Relaxed structures from a DFT study of As substituting for Si at the coincidence interface of tetragonal MoSi2(110) with Si-terminated 3C-SiC(111)

They can include metastable forms and reference structures, such as a clean host or a free molecule. Learned potentials proposed many of the starting structures, and made any amorphous part.

A periodic cell (AsC36Mo24Si83), relaxed in r2SCAN with the first 30 atoms held:
144
Lattice="9.0347 0 0 4.4959 7.8367 0 -0.4958 0.0552 24.0466" pbc="T T T"
Si 1.462 2.623 20.817
Si 4.448 2.596 20.824
Si 2.939 5.212 20.77
Si 4.48 7.847 20.835
Si 7.48 7.832 20.814
Si 10.461 7.825 20.773
Si 7.458 2.603 20.939
Si 5.952 5.205 20.933
Si 8.965 5.215 20.911
C 11.989 6.964 21.324
C 2.941 1.724 21.387
C 5.919 1.68 21.503
C 4.384 4.33 21.497
C 7.455 4.339 21.492
C 10.521 4.354 21.494
C 8.992 6.992 21.493
C 9.02 1.738 21.565
C 5.98 6.989 21.563
Si 11.907 6.914 23.203
Si 2.877 1.684 23.277
Si 9.576 2.962 23.502
Mo 2.838 4.301 23.549
Si 7.32 6.858 23.499
Mo 5.127 0.347 23.55
Mo 0.604 0.367 23.583
Si 7.329 1.659 23.645
Si 5.136 2.99 23.623
Si 5.071 5.556 23.643
Mo 7.377 4.29 23.733
Si 9.638 5.598 23.667
Si 2.204 0.965 1.702
Si 2.232 3.584 1.732
Si 4.481 7.515 1.707
Si 8.985 7.523 1.731
Si 6.722 0.944 1.767
Mo 4.468 2.277 1.776
Mo 8.994 2.281 1.807
Si 6.735 3.59 1.825
Si 4.433 4.895 1.766
Si 8.986 4.893 1.82
Mo 6.725 6.199 1.806
Mo 11.247 6.203 1.803
Mo 1.091 0.333 4.036
Mo 5.606 0.335 4.033
Si 3.35 1.642 4.008
Si 7.876 1.644 4.026
Si 5.581 2.935 4.02
Si 10.11 2.939 4.026
Mo 3.338 4.248 4.035
Si 5.603 5.566 4.023
Si 10.132 5.57 4.022
Si 7.839 6.861 4.023
Si 12.361 6.861 4.026
Mo 7.857 4.252 4.06
Si 2.196 0.988 6.282
Si 6.729 0.993 6.282
Mo 4.469 2.301 6.271
Mo 8.991 2.301 6.294
Si 2.215 3.614 6.289
Si 6.742 3.618 6.299
Si 4.451 4.913 6.284
Si 8.974 4.91 6.301
Mo 6.716 6.225 6.293
Mo 11.237 6.226 6.277
Si 4.466 7.533 6.295
Si 8.982 7.532 6.28
Mo 5.611 0.351 8.506
Si 3.327 1.659 8.501
Si 5.6 2.974 8.509
Mo 3.321 4.279 8.505
Si 10.138 5.596 8.55
Mo 1.068 0.351 8.568
Si 7.877 1.674 8.566
Si 10.093 2.958 8.6
Mo 7.859 4.276 8.557
Si 5.604 5.591 8.561
Si 7.838 6.876 8.557
Si 12.358 6.882 8.593
Mo 4.47 2.34 10.6
Si 4.456 4.943 10.743
Si 2.221 1.003 10.778
Si 6.705 1.011 10.756
Si 2.293 3.592 10.82
Si 6.647 3.603 10.811
Mo 6.719 6.237 10.781
Mo 11.239 6.232 10.751
Si 8.978 7.639 10.752
Mo 8.999 2.343 10.856
Si 4.464 7.517 10.976
As 8.982 4.97 11.065
Si 4.46 2.556 13.115
Si 1.388 2.564 13.234
Si 2.914 5.221 13.195
Si 6.014 5.242 13.22
Si 7.393 7.722 13.205
Si 10.496 7.753 13.2
Si 7.529 2.589 13.257
Si 8.974 5.158 13.4
Si 4.455 7.805 13.359
C 2.937 1.678 13.801
C 5.988 1.693 13.822
C 4.464 4.326 13.796
C 10.492 4.298 13.928
C 8.957 6.929 13.869
C 11.979 6.933 13.948
C 8.978 1.699 13.998
C 7.462 4.312 13.958
C 5.936 6.932 14
Si 2.948 1.702 15.721
Si 5.981 1.71 15.747
Si 4.463 4.331 15.73
Si 7.462 4.319 15.827
Si 10.482 4.312 15.804
Si 5.952 6.939 15.848
Si 8.959 6.938 15.783
Si 11.979 6.939 15.824
Si 8.981 1.718 15.856
C 4.46 0.849 16.377
C 1.467 0.852 16.447
C 2.965 3.44 16.382
C 5.955 3.449 16.422
C 4.449 6.055 16.442
C 10.461 6.061 16.418
C 7.47 0.847 16.45
C 8.971 3.462 16.473
C 7.465 6.061 16.459
Si 1.465 0.858 18.315
Si 4.462 0.853 18.276
Si 7.475 0.853 18.327
Si 2.957 3.456 18.277
Si 5.962 3.461 18.334
Si 4.451 6.071 18.32
Si 7.461 6.061 18.349
Si 10.461 6.069 18.301
Si 8.96 3.469 18.357
C 1.444 2.602 18.942
C 4.456 2.588 18.935
C 2.938 5.196 18.9
C 4.463 7.826 18.947
C 7.461 7.809 18.939
C 10.457 7.815 18.903
C 7.463 2.577 19.008
C 5.941 5.206 19.002
C 8.974 5.21 19

A periodic cell (AsC36Mo24Si83), relaxed in r2SCAN with the first 30 atoms held:
144
Lattice="9.0347 0 0 4.4959 7.8367 0 -0.4958 0.0552 24.0466" pbc="T T T"
Si 1.462 2.623 20.817
Si 4.448 2.596 20.824
Si 2.939 5.212 20.77
Si 4.48 7.847 20.835
Si 7.48 7.832 20.814
Si 10.461 7.825 20.773
Si 7.458 2.603 20.939
Si 5.952 5.205 20.933
Si 8.965 5.215 20.911
C 11.989 6.964 21.324
C 2.941 1.724 21.387
C 5.919 1.68 21.503
C 4.384 4.33 21.497
C 7.455 4.339 21.492
C 10.521 4.354 21.494
C 8.992 6.992 21.493
C 9.02 1.738 21.565
C 5.98 6.989 21.563
Si 11.907 6.914 23.203
Si 2.877 1.684 23.277
Si 9.576 2.962 23.502
Mo 2.838 4.301 23.549
Si 7.32 6.858 23.499
Mo 5.127 0.347 23.55
Mo 0.604 0.367 23.583
Si 7.329 1.659 23.645
Si 5.136 2.99 23.623
Si 5.071 5.556 23.643
Mo 7.377 4.29 23.733
Si 9.638 5.598 23.667
Si 2.204 0.977 1.7
Si 2.231 3.596 1.733
Si 4.479 7.526 1.707
Si 8.984 7.535 1.731
Si 6.721 0.956 1.767
Mo 4.467 2.289 1.774
Mo 8.994 2.292 1.805
Si 6.734 3.602 1.825
Si 4.433 4.907 1.765
Si 8.985 4.905 1.819
Mo 6.725 6.211 1.804
Mo 11.247 6.216 1.799
Mo 1.089 0.356 4.031
Mo 5.604 0.357 4.029
Si 3.349 1.665 4.008
Si 7.873 1.667 4.024
Si 5.58 2.958 4.018
Si 10.109 2.963 4.024
Mo 3.337 4.271 4.03
Si 5.601 5.589 4.023
Si 10.128 5.592 4.019
Si 7.838 6.883 4.023
Si 12.358 6.883 4.027
Mo 7.856 4.275 4.056
Si 2.195 1.022 6.282
Si 6.724 1.029 6.284
Mo 4.468 2.337 6.264
Mo 8.986 2.339 6.284
Si 2.21 3.65 6.287
Si 6.74 3.653 6.296
Si 4.453 4.946 6.284
Si 8.974 4.948 6.31
Mo 6.716 6.258 6.283
Mo 11.232 6.259 6.273
Si 4.463 7.568 6.284
Si 8.979 7.564 6.284
Mo 1.073 0.399 8.528
Mo 5.607 0.393 8.502
Si 3.325 1.703 8.491
Si 5.602 3.021 8.511
Mo 3.322 4.328 8.496
Si 12.34 6.918 8.54
Si 7.872 1.715 8.563
Si 10.092 3.009 8.586
Mo 7.858 4.329 8.555
Si 5.597 5.64 8.564
Si 10.117 5.632 8.613
Si 7.831 6.921 8.567
Mo 4.46 2.382 10.592
Si 4.458 4.922 10.747
Si 2.246 1.098 10.752
Si 6.662 1.109 10.753
Mo 8.988 2.391 10.803
Si 2.227 3.682 10.806
Si 6.709 3.684 10.811
Mo 6.697 6.305 10.786
Mo 11.248 6.293 10.759
Si 8.98 7.629 10.781
Si 8.984 5.02 10.969
As 4.458 7.609 11.13
Si 4.457 2.534 13.116
Si 1.375 2.532 13.217
Si 7.537 2.561 13.245
Si 2.907 5.189 13.207
Si 6.017 5.21 13.23
Si 7.4 7.691 13.208
Si 10.486 7.72 13.212
Si 8.968 5.135 13.306
Si 4.443 7.76 13.482
C 2.932 1.652 13.793
C 5.988 1.668 13.817
C 4.462 4.303 13.802
C 7.468 4.285 13.947
C 10.479 4.269 13.912
C 8.954 6.896 13.881
C 8.974 1.668 14.012
C 5.946 6.896 14.022
C 11.962 6.892 13.983
Si 2.947 1.682 15.715
Si 5.979 1.69 15.744
Si 4.461 4.31 15.735
Si 7.465 4.3 15.814
Si 10.474 4.292 15.789
Si 8.956 6.913 15.779
Si 8.979 1.698 15.867
Si 5.958 6.913 15.868
Si 11.967 6.91 15.851
C 4.458 0.829 16.375
C 2.959 3.422 16.379
C 5.956 3.431 16.421
C 10.452 6.035 16.43
C 1.468 0.832 16.452
C 7.466 0.826 16.457
C 8.968 3.443 16.474
C 4.447 6.034 16.454
C 7.468 6.037 16.468
Si 1.465 0.847 18.317
Si 4.461 0.842 18.273
Si 7.473 0.842 18.33
Si 2.954 3.445 18.274
Si 5.962 3.45 18.332
Si 4.451 6.058 18.327
Si 10.456 6.055 18.306
Si 8.959 3.458 18.356
Si 7.461 6.047 18.352
C 1.443 2.592 18.944
C 4.455 2.579 18.935
C 2.936 5.185 18.904
C 7.461 7.798 18.942
C 10.455 7.804 18.905
C 7.462 2.567 19.011
C 5.941 5.195 19.006
C 8.973 5.197 19.007
C 4.462 7.816 18.951

A periodic cell (AsC36Mo24Si83), relaxed in r2SCAN with the first 30 atoms held:
144
Lattice="9.0347 0 0 4.4959 7.8367 0 -0.4958 0.0552 24.0466" pbc="T T T"
Si 1.462 2.623 20.817
Si 4.448 2.596 20.824
Si 2.939 5.212 20.77
Si 4.48 7.847 20.835
Si 7.48 7.832 20.814
Si 10.461 7.825 20.773
Si 7.458 2.603 20.939
Si 5.952 5.205 20.933
Si 8.965 5.215 20.911
C 11.989 6.964 21.324
C 2.941 1.724 21.387
C 5.919 1.68 21.503
C 4.384 4.33 21.497
C 7.455 4.339 21.492
C 10.521 4.354 21.494
C 8.992 6.992 21.493
C 9.02 1.738 21.565
C 5.98 6.989 21.563
Si 11.907 6.914 23.203
Si 2.877 1.684 23.277
Si 9.576 2.962 23.502
Mo 2.838 4.301 23.549
Si 7.32 6.858 23.499
Mo 5.127 0.347 23.55
Mo 0.604 0.367 23.583
Si 7.329 1.659 23.645
Si 5.136 2.99 23.623
Si 5.071 5.556 23.643
Mo 7.377 4.29 23.733
Si 9.638 5.598 23.667
Si 2.203 0.967 1.702
Si 2.23 3.587 1.733
Si 4.479 7.518 1.709
Si 8.983 7.525 1.732
Si 6.72 0.947 1.768
Mo 4.466 2.28 1.777
Mo 8.993 2.283 1.808
Si 6.733 3.592 1.826
Si 4.431 4.897 1.767
Si 8.984 4.896 1.821
Mo 6.723 6.202 1.807
Mo 11.245 6.206 1.804
Mo 1.088 0.337 4.037
Mo 5.603 0.34 4.035
Si 3.348 1.647 4.011
Si 7.872 1.648 4.025
Si 5.578 2.939 4.021
Si 10.107 2.944 4.027
Mo 3.335 4.253 4.037
Si 5.6 5.571 4.024
Si 10.129 5.575 4.024
Si 7.836 6.865 4.024
Si 12.356 6.865 4.03
Mo 7.854 4.257 4.061
Si 2.192 0.995 6.282
Si 6.723 1 6.287
Mo 4.466 2.31 6.275
Mo 8.983 2.309 6.291
Si 2.212 3.625 6.292
Si 6.738 3.624 6.298
Si 4.448 4.92 6.285
Si 8.972 4.919 6.308
Mo 6.715 6.23 6.294
Mo 11.233 6.232 6.284
Si 4.459 7.54 6.295
Si 8.98 7.54 6.284
Mo 5.605 0.368 8.515
Si 3.323 1.662 8.503
Si 5.595 2.985 8.523
Mo 3.317 4.285 8.517
Mo 1.063 0.363 8.554
Si 7.868 1.678 8.571
Si 10.079 2.961 8.567
Mo 7.862 4.287 8.567
Si 5.599 5.602 8.553
Si 10.116 5.604 8.594
Si 7.835 6.889 8.559
Si 12.351 6.888 8.597
Mo 4.455 2.358 10.611
Si 4.514 4.987 10.743
Si 2.218 0.956 10.782
Si 6.694 1.036 10.77
Si 6.696 3.634 10.818
Mo 11.236 6.249 10.762
Mo 6.706 6.253 10.777
Si 8.985 7.599 10.762
Mo 8.981 2.336 10.855
As 2.246 3.64 10.871
Si 8.915 5.018 10.954
Si 4.452 7.551 10.977
Si 4.475 2.545 13.13
Si 2.922 5.22 13.221
Si 6.022 5.235 13.222
Si 7.404 7.712 13.208
Si 10.494 7.743 13.21
Si 1.387 2.552 13.26
Si 7.539 2.586 13.257
Si 8.981 5.143 13.295
Si 4.457 7.801 13.363
C 2.944 1.67 13.8
C 5.998 1.685 13.826
C 4.471 4.32 13.797
C 7.473 4.309 13.947
C 10.492 4.294 13.921
C 8.962 6.911 13.862
C 8.978 1.691 14.011
C 5.941 6.926 13.998
C 11.983 6.931 13.957
Si 2.952 1.698 15.724
Si 4.466 4.325 15.734
Si 5.986 1.705 15.75
Si 7.469 4.317 15.814
Si 10.48 4.31 15.794
Si 5.956 6.934 15.847
Si 8.961 6.928 15.772
Si 11.981 6.936 15.831
Si 8.982 1.714 15.864
C 1.47 0.847 16.448
C 4.464 0.841 16.374
C 2.965 3.437 16.38
C 5.96 3.446 16.42
C 4.452 6.051 16.443
C 10.463 6.056 16.418
C 7.472 0.842 16.457
C 8.973 3.46 16.472
C 7.468 6.056 16.456
Si 4.464 0.849 18.274
Si 1.467 0.856 18.316
Si 7.476 0.851 18.331
Si 2.957 3.454 18.276
Si 5.964 3.459 18.332
Si 4.453 6.068 18.321
Si 7.463 6.058 18.346
Si 10.461 6.066 18.3
Si 8.962 3.467 18.355
C 1.445 2.6 18.942
C 4.458 2.586 18.934
C 2.939 5.194 18.9
C 4.464 7.824 18.949
C 7.463 7.806 18.939
C 10.458 7.812 18.904
C 7.464 2.576 19.009
C 5.943 5.204 19.002
C 8.975 5.207 19.001

A periodic cell (AsC36Mo24Si83), relaxed in r2SCAN with the first 30 atoms held:
144
Lattice="9.0347 0 0 4.4959 7.8367 0 -0.4958 0.0552 24.0466" pbc="T T T"
Si 1.462 2.623 20.817
Si 4.448 2.596 20.824
Si 2.939 5.212 20.77
Si 4.48 7.847 20.835
Si 7.48 7.832 20.814
Si 10.461 7.825 20.773
Si 7.458 2.603 20.939
Si 5.952 5.205 20.933
Si 8.965 5.215 20.911
C 11.989 6.964 21.324
C 2.941 1.724 21.387
C 5.919 1.68 21.503
C 4.384 4.33 21.497
C 7.455 4.339 21.492
C 10.521 4.354 21.494
C 8.992 6.992 21.493
C 9.02 1.738 21.565
C 5.98 6.989 21.563
Si 11.907 6.914 23.203
Si 2.877 1.684 23.277
Si 9.576 2.962 23.502
Mo 2.838 4.301 23.549
Si 7.32 6.858 23.499
Mo 5.127 0.347 23.55
Mo 0.604 0.367 23.583
Si 7.329 1.659 23.645
Si 5.136 2.99 23.623
Si 5.071 5.556 23.643
Mo 7.377 4.29 23.733
Si 9.638 5.598 23.667
Si 2.209 0.955 1.703
Si 2.237 3.574 1.733
Si 4.485 7.506 1.709
Si 8.991 7.513 1.733
Si 6.727 0.934 1.769
Mo 4.474 2.267 1.78
Mo 8.999 2.271 1.81
Si 6.741 3.58 1.826
Si 4.438 4.884 1.768
Si 8.99 4.883 1.822
Mo 6.729 6.19 1.809
Mo 11.252 6.192 1.807
Mo 1.101 0.313 4.041
Mo 5.616 0.316 4.039
Si 3.361 1.624 4.012
Si 7.887 1.625 4.029
Si 5.591 2.915 4.023
Si 10.121 2.92 4.027
Mo 3.348 4.229 4.041
Si 5.613 5.546 4.026
Si 10.142 5.55 4.025
Si 7.848 6.841 4.027
Si 12.369 6.841 4.031
Mo 7.867 4.233 4.065
Si 2.212 0.963 6.285
Si 6.74 0.964 6.288
Mo 4.487 2.27 6.281
Mo 9.007 2.277 6.299
Si 2.229 3.588 6.296
Si 6.758 3.591 6.302
Si 4.464 4.882 6.288
Si 8.992 4.882 6.313
Mo 6.733 6.194 6.302
Mo 11.247 6.199 6.288
Si 4.481 7.505 6.294
Si 8.998 7.502 6.281
Mo 5.637 0.324 8.532
Si 3.35 1.624 8.511
Si 7.904 1.638 8.542
Si 5.621 2.946 8.525
Mo 3.342 4.236 8.515
Mo 1.088 0.317 8.563
Si 10.114 2.918 8.615
Mo 7.886 4.235 8.584
Si 10.141 5.549 8.604
Si 5.62 5.553 8.564
Si 7.857 6.84 8.552
Si 12.379 6.835 8.577
Mo 4.491 2.3 10.616
Si 4.464 4.882 10.743
Mo 11.272 6.173 10.748
Si 2.254 0.977 10.77
As 6.699 0.968 10.839
Si 2.263 3.576 10.842
Mo 6.733 6.212 10.782
Si 8.946 7.498 10.752
Mo 9.029 2.273 10.901
Si 6.702 3.674 10.856
Si 4.535 7.424 10.932
Si 9.014 4.908 10.972
Si 4.446 2.574 13.123
Si 1.396 2.601 13.247
Si 2.904 5.235 13.192
Si 6.009 5.258 13.222
Si 7.388 7.737 13.202
Si 10.466 7.782 13.248
Si 7.499 2.64 13.275
Si 8.965 5.164 13.303
Si 4.441 7.838 13.329
C 2.928 1.691 13.805
C 5.974 1.719 13.841
C 4.456 4.345 13.796
C 10.483 4.326 13.93
C 8.943 6.933 13.863
C 11.971 6.959 13.931
C 8.964 1.734 13.972
C 7.458 4.347 13.968
C 5.918 6.958 13.982
Si 2.942 1.715 15.724
Si 4.456 4.344 15.731
Si 5.971 1.731 15.759
Si 8.973 1.738 15.847
Si 7.458 4.341 15.826
Si 10.474 4.33 15.797
Si 8.95 6.947 15.778
Si 5.941 6.956 15.837
Si 11.973 6.956 15.816
C 1.456 0.867 16.439
C 4.453 0.859 16.378
C 7.465 0.863 16.445
C 2.957 3.454 16.38
C 5.95 3.468 16.427
C 4.441 6.071 16.435
C 10.457 6.077 16.414
C 8.965 3.478 16.47
C 7.454 6.08 16.456
Si 1.459 0.867 18.312
Si 4.458 0.86 18.276
Si 7.473 0.863 18.325
Si 2.953 3.464 18.276
Si 5.958 3.471 18.336
Si 4.447 6.08 18.317
Si 7.455 6.072 18.347
Si 10.457 6.078 18.298
Si 8.957 3.477 18.355
C 1.44 2.609 18.941
C 4.453 2.595 18.935
C 2.935 5.204 18.898
C 4.459 7.833 18.946
C 7.456 7.818 18.938
C 10.455 7.823 18.901
C 7.46 2.585 19.008
C 5.937 5.215 19.002
C 8.97 5.218 18.997

A periodic cell (AsC36Mo24Si83), relaxed in r2SCAN with the first 30 atoms held:
144
Lattice="9.0347 0 0 4.4959 7.8367 0 -0.4958 0.0552 24.0466" pbc="T T T"
Si 1.462 2.623 20.817
Si 4.448 2.596 20.824
Si 2.939 5.212 20.77
Si 4.48 7.847 20.835
Si 7.48 7.832 20.814
Si 10.461 7.825 20.773
Si 7.458 2.603 20.939
Si 5.952 5.205 20.933
Si 8.965 5.215 20.911
C 11.989 6.964 21.324
C 2.941 1.724 21.387
C 5.919 1.68 21.503
C 4.384 4.33 21.497
C 7.455 4.339 21.492
C 10.521 4.354 21.494
C 8.992 6.992 21.493
C 9.02 1.738 21.565
C 5.98 6.989 21.563
Si 11.907 6.914 23.203
Si 2.877 1.684 23.277
Si 9.576 2.962 23.502
Mo 2.838 4.301 23.549
Si 7.32 6.858 23.499
Mo 5.127 0.347 23.55
Mo 0.604 0.367 23.583
Si 7.329 1.659 23.645
Si 5.136 2.99 23.623
Si 5.071 5.556 23.643
Mo 7.377 4.29 23.733
Si 9.638 5.598 23.667
Si 2.206 0.958 1.702
Si 2.234 3.578 1.732
Si 4.483 7.509 1.708
Si 8.988 7.516 1.731
Si 6.724 0.937 1.768
Mo 4.471 2.271 1.779
Mo 8.997 2.274 1.81
Si 6.739 3.583 1.825
Si 4.435 4.888 1.767
Si 8.988 4.886 1.821
Mo 6.727 6.193 1.809
Mo 11.25 6.196 1.806
Mo 1.096 0.32 4.041
Mo 5.612 0.322 4.037
Si 3.356 1.629 4.007
Si 7.883 1.632 4.027
Si 5.587 2.922 4.022
Si 10.115 2.926 4.027
Mo 3.344 4.235 4.039
Si 5.61 5.553 4.025
Si 10.137 5.557 4.024
Si 7.844 6.847 4.026
Si 12.365 6.847 4.029
Mo 7.863 4.24 4.065
Si 2.205 0.971 6.285
Si 6.736 0.973 6.284
Mo 4.478 2.281 6.273
Mo 8.997 2.288 6.303
Si 2.222 3.596 6.292
Si 6.753 3.601 6.299
Si 4.458 4.893 6.286
Si 8.986 4.892 6.309
Mo 6.729 6.201 6.303
Mo 11.244 6.207 6.286
Si 4.476 7.515 6.293
Si 8.992 7.513 6.282
Mo 5.622 0.333 8.512
Si 3.34 1.636 8.512
Si 5.596 2.942 8.492
Mo 3.335 4.25 8.508
Mo 1.085 0.326 8.564
Si 7.891 1.64 8.563
Si 10.107 2.928 8.609
Mo 7.871 4.25 8.601
Si 5.606 5.571 8.566
Si 10.138 5.565 8.59
Si 7.85 6.855 8.559
Si 12.37 6.855 8.576
Mo 4.484 2.317 10.615
Mo 11.263 6.207 10.741
Si 6.719 0.924 10.762
Si 2.262 0.983 10.778
Si 2.265 3.588 10.824
Si 4.421 4.939 10.755
Mo 6.722 6.209 10.799
Si 8.995 7.559 10.76
Mo 9.026 2.281 10.882
As 6.718 3.609 10.904
Si 4.491 7.498 10.937
Si 9.062 4.969 10.954
Si 4.443 2.563 13.125
Si 1.388 2.587 13.243
Si 2.904 5.23 13.194
Si 5.999 5.26 13.24
Si 7.394 7.73 13.206
Si 10.485 7.769 13.198
Si 7.516 2.606 13.305
Si 8.959 5.158 13.292
Si 4.452 7.833 13.35
C 2.927 1.685 13.806
C 5.977 1.706 13.828
C 4.454 4.336 13.799
C 10.479 4.318 13.921
C 8.954 6.929 13.851
C 11.977 6.952 13.931
C 8.977 1.72 14.005
C 7.455 4.333 13.96
C 5.927 6.954 13.998
Si 2.943 1.71 15.725
Si 4.457 4.338 15.734
Si 5.975 1.722 15.755
Si 7.462 4.334 15.823
Si 10.475 4.325 15.792
Si 8.957 6.943 15.767
Si 5.947 6.952 15.848
Si 11.976 6.951 15.815
Si 8.979 1.731 15.865
C 4.456 0.854 16.373
C 7.467 0.856 16.449
C 2.957 3.449 16.379
C 5.953 3.461 16.424
C 4.444 6.065 16.438
C 10.46 6.072 16.41
C 1.463 0.862 16.451
C 8.968 3.475 16.474
C 7.462 6.074 16.454
Si 1.462 0.864 18.318
Si 4.46 0.856 18.274
Si 7.473 0.859 18.327
Si 2.953 3.462 18.276
Si 5.96 3.467 18.335
Si 4.449 6.077 18.319
Si 7.459 6.068 18.346
Si 10.459 6.075 18.296
Si 8.959 3.476 18.357
C 1.441 2.607 18.943
C 4.454 2.593 18.933
C 2.936 5.201 18.898
C 4.46 7.83 18.947
C 7.459 7.814 18.939
C 10.455 7.82 18.902
C 7.461 2.582 19.008
C 5.939 5.212 19
C 8.973 5.216 18.998

A periodic cell (AsC36Mo24Si83), relaxed in r2SCAN with the first 30 atoms held:
144
Lattice="9.0347 0 0 4.4959 7.8367 0 -0.4958 0.0552 24.0466" pbc="T T T"
Si 1.462 2.623 20.817
Si 4.448 2.596 20.824
Si 2.939 5.212 20.77
Si 4.48 7.847 20.835
Si 7.48 7.832 20.814
Si 10.461 7.825 20.773
Si 7.458 2.603 20.939
Si 5.952 5.205 20.933
Si 8.965 5.215 20.911
C 11.989 6.964 21.324
C 2.941 1.724 21.387
C 5.919 1.68 21.503
C 4.384 4.33 21.497
C 7.455 4.339 21.492
C 10.521 4.354 21.494
C 8.992 6.992 21.493
C 9.02 1.738 21.565
C 5.98 6.989 21.563
Si 11.907 6.914 23.203
Si 2.877 1.684 23.277
Si 9.576 2.962 23.502
Mo 2.838 4.301 23.549
Si 7.32 6.858 23.499
Mo 5.127 0.347 23.55
Mo 0.604 0.367 23.583
Si 7.329 1.659 23.645
Si 5.136 2.99 23.623
Si 5.071 5.556 23.643
Mo 7.377 4.29 23.733
Si 9.638 5.598 23.667
Si 2.206 0.953 1.703
Si 2.235 3.572 1.733
Si 4.483 7.504 1.708
Si 8.988 7.511 1.732
Si 6.724 0.932 1.769
Mo 4.471 2.265 1.781
Mo 8.997 2.269 1.811
Si 6.739 3.578 1.826
Si 4.435 4.882 1.767
Si 8.988 4.881 1.822
Mo 6.727 6.188 1.81
Mo 11.249 6.19 1.808
Mo 1.096 0.31 4.043
Mo 5.611 0.312 4.04
Si 3.357 1.62 4.012
Si 7.883 1.622 4.028
Si 5.586 2.912 4.023
Si 10.115 2.916 4.029
Mo 3.343 4.225 4.042
Si 5.608 5.542 4.024
Si 10.137 5.546 4.026
Si 7.844 6.837 4.027
Si 12.364 6.837 4.031
Mo 7.863 4.229 4.066
Si 2.204 0.956 6.283
Si 6.737 0.96 6.285
Mo 4.482 2.266 6.284
Mo 8.998 2.271 6.307
Si 2.224 3.583 6.296
Si 6.749 3.586 6.301
Si 4.457 4.876 6.291
Si 8.984 4.876 6.312
Mo 6.724 6.186 6.3
Mo 11.242 6.193 6.29
Si 4.474 7.498 6.293
Si 8.995 7.499 6.282
Mo 5.619 0.311 8.53
Si 3.337 1.62 8.506
Si 5.613 2.93 8.53
Mo 3.335 4.229 8.522
Si 7.842 6.828 8.529
Mo 1.084 0.304 8.565
Si 7.893 1.628 8.564
Si 10.107 2.906 8.614
Mo 7.878 4.233 8.594
Si 5.61 5.548 8.568
Si 10.139 5.536 8.593
Si 12.365 6.836 8.585
Mo 4.483 2.289 10.617
Si 6.76 0.999 10.749
Si 2.205 0.989 10.777
Si 2.274 3.582 10.841
Si 4.478 4.879 10.753
Mo 6.718 6.197 10.795
Mo 11.265 6.181 10.754
As 9.005 7.531 10.812
Mo 9.014 2.251 10.903
Si 6.697 3.593 10.853
Si 4.486 7.435 10.924
Si 9.014 4.819 10.96
Si 4.456 2.587 13.126
Si 2.909 5.244 13.193
Si 6.016 5.266 13.219
Si 7.388 7.756 13.217
Si 10.5 7.79 13.225
Si 1.403 2.612 13.252
Si 7.512 2.637 13.272
Si 8.965 5.182 13.287
Si 4.456 7.844 13.34
C 2.937 1.706 13.81
C 5.984 1.724 13.831
C 4.462 4.355 13.796
C 10.482 4.339 13.924
C 8.957 6.951 13.852
C 11.987 6.964 13.937
C 8.976 1.74 13.977
C 7.465 4.35 13.959
C 5.927 6.963 13.991
Si 2.948 1.723 15.728
Si 4.461 4.35 15.731
Si 5.978 1.733 15.755
Si 8.979 1.743 15.849
Si 7.464 4.344 15.82
Si 10.477 4.338 15.794
Si 5.948 6.96 15.843
Si 8.958 6.953 15.768
Si 11.982 6.961 15.819
C 1.463 0.872 16.441
C 4.459 0.864 16.375
C 7.471 0.867 16.445
C 2.961 3.461 16.379
C 5.955 3.471 16.422
C 4.447 6.074 16.439
C 10.462 6.083 16.411
C 8.97 3.483 16.469
C 7.463 6.083 16.452
Si 1.462 0.87 18.313
Si 4.461 0.862 18.275
Si 7.476 0.866 18.326
Si 2.955 3.468 18.276
Si 5.961 3.473 18.334
Si 4.451 6.082 18.32
Si 7.46 6.073 18.345
Si 10.46 6.081 18.297
Si 8.96 3.48 18.355
C 1.443 2.612 18.941
C 4.455 2.598 18.933
C 2.937 5.207 18.898
C 4.462 7.836 18.946
C 7.46 7.82 18.937
C 10.457 7.826 18.901
C 7.462 2.588 19.006
C 5.941 5.217 19
C 8.974 5.221 18.996
